Relaxed point defects in CdAlTeSb (R3m)

Each is one defect in a periodic cell, named by the atoms that it adds and removes. Nearby atoms may have rearranged, and its site needn't be the most stable one. Unless it was free, the lattice is the bulk crystal's, which may come from another functional.

One Al vacancy (Al11Cd12Sb12Te12), relaxed in r2SCAN+rVV10:
47
Lattice="-11.3963 1.3159 7.225 2.2793 1.3159 -14.4501 -4.5585 -10.5274 7.225" pbc="T T T"
Al -0.038 -0.022 -10.702
Sb -2.23 -3.935 -8.104
Sb -4.523 0.036 -8.104
Sb 0.073 0.042 -8.12
Cd -2.216 -1.279 -7.448
Te -4.47 -5.248 -4.49
Te -2.233 -1.289 -4.46
Te -6.78 -1.247 -4.49
Al -6.814 -6.455 -3.511
Al -8.997 -2.674 -3.511
Al -4.486 -2.59 -3.467
Al -2.266 -6.616 -3.433
Al -6.862 1.346 -3.433
Sb -11.346 -6.551 -1.801
Sb -6.967 -6.637 -0.933
Sb -2.313 -6.588 -0.853
Sb -9.232 -2.715 -0.933
Sb -4.582 -2.646 -0.891
Sb -6.862 1.291 -0.853
Cd -9.427 -7.8 -0.324
Cd -11.468 -4.264 -0.324
Cd -6.892 -3.979 -0.328
Cd -2.259 -3.926 -0.211
Cd -4.53 0.006 -0.211
Cd -4.649 -7.845 -0.142
Cd -9.119 -0.104 -0.142
Te -13.677 -7.897 2.696
Te -9.203 -7.882 2.709
Te -11.428 -4.029 2.709
Te -6.842 -3.95 2.701
Te -4.756 -7.802 2.755
Te -2.286 -3.968 2.762
Te -9.135 -0.217 2.755
Te -4.579 0.004 2.762
Al -9.125 -5.268 3.721
Al -6.863 -9.092 3.766
Al -4.665 -5.319 3.757
Al -11.305 -1.397 3.766
Al -6.939 -1.381 3.757
Sb -9.105 -5.257 6.289
Sb -6.759 -9.264 6.354
Sb -11.402 -1.221 6.354
Cd -6.81 -6.596 6.931
Cd -9.118 -2.6 6.931
Cd -11.384 -6.572 7.009
Te -11.159 -6.443 9.895
Cd -15.625 -9.021 14.108
